Relaxed crystal structures

CdIn4Sb4S (R3m), relaxed in r2SCAN:
{"group": "R3m", "cell": {"a": 4.572, "c": 55.361}, "sites": [["Cd", "3a", 0, 0, 0], ["In", "3a", 0, 0, 0.1967], ["In", "3a", 0, 0, 0.3924], ["In", "3a", 0, 0, 0.5989], ["In", "3a", 0, 0, 0.7944], ["Sb", "3a", 0, 0, 0.1453], ["Sb", "3a", 0, 0, 0.5475], ["Sb", "3a", 0, 0, 0.743], ["Sb", "3a", 0, 0, 0.9497], ["S", "3a", 0, 0, 0.347]]}

CdZn4S5 (Imm2), relaxed in r2SCAN:
{"group": "Imm2", "cell": {"a": 3.863, "b": 19.43, "c": 5.492}, "sites": [["Cd", "2a", 0, 0, 0], ["Zn", "4d", 0, 0.2032, -0.0025], ["Zn", "4d", 0, 0.3959, -0.0041], ["S", "4d", 0, 0.1079, 0.256], ["S", "4d", 0, 0.2998, 0.2536], ["S", "2b", 0, 0.5, 0.2066]]}

Hg2Cd3SeS4 (I-4m2), relaxed in r2SCAN:
{"group": "I-4m2", "cell": {"a": 4.207, "c": 29.715}, "sites": [["Hg", "4e", 0, 0, 0.1953], ["Cd", "2a", 0, 0, 0], ["Cd", "4e", 0, 0, 0.4029], ["Se", "2c", 0, 0.5, 0.25], ["S", "4f", 0, 0.5, 0.0485], ["S", "4f", 0, 0.5, 0.6455]]}

CdIn4Sb4S (Imm2), relaxed in r2SCAN:
{"group": "Imm2", "cell": {"a": 4.575, "b": 22.683, "c": 6.385}, "sites": [["Cd", "2a", 0, 0, 0], ["In", "4d", 0, 0.2012, 0.0625], ["In", "4d", 0, 0.4065, 0.0425], ["Sb", "4d", 0, 0.0942, 0.2867], ["Sb", "4d", 0, 0.3053, 0.3044], ["S", "2b", 0, 0.5, 0.277]]}

Hg2Cd3SeS4 (Imm2), relaxed in r2SCAN:
{"group": "Imm2", "cell": {"a": 4.209, "b": 21.047, "c": 5.934}, "sites": [["Cd", "2a", 0, 0, 0], ["Cd", "4d", 0, 0.1999, -0.0249], ["Hg", "4d", 0, 0.3955, -0.022], ["S", "4d", 0, 0.1022, 0.2281], ["S", "4d", 0, 0.2972, 0.233], ["Se", "2b", 0, 0.5, 0.2319]]}
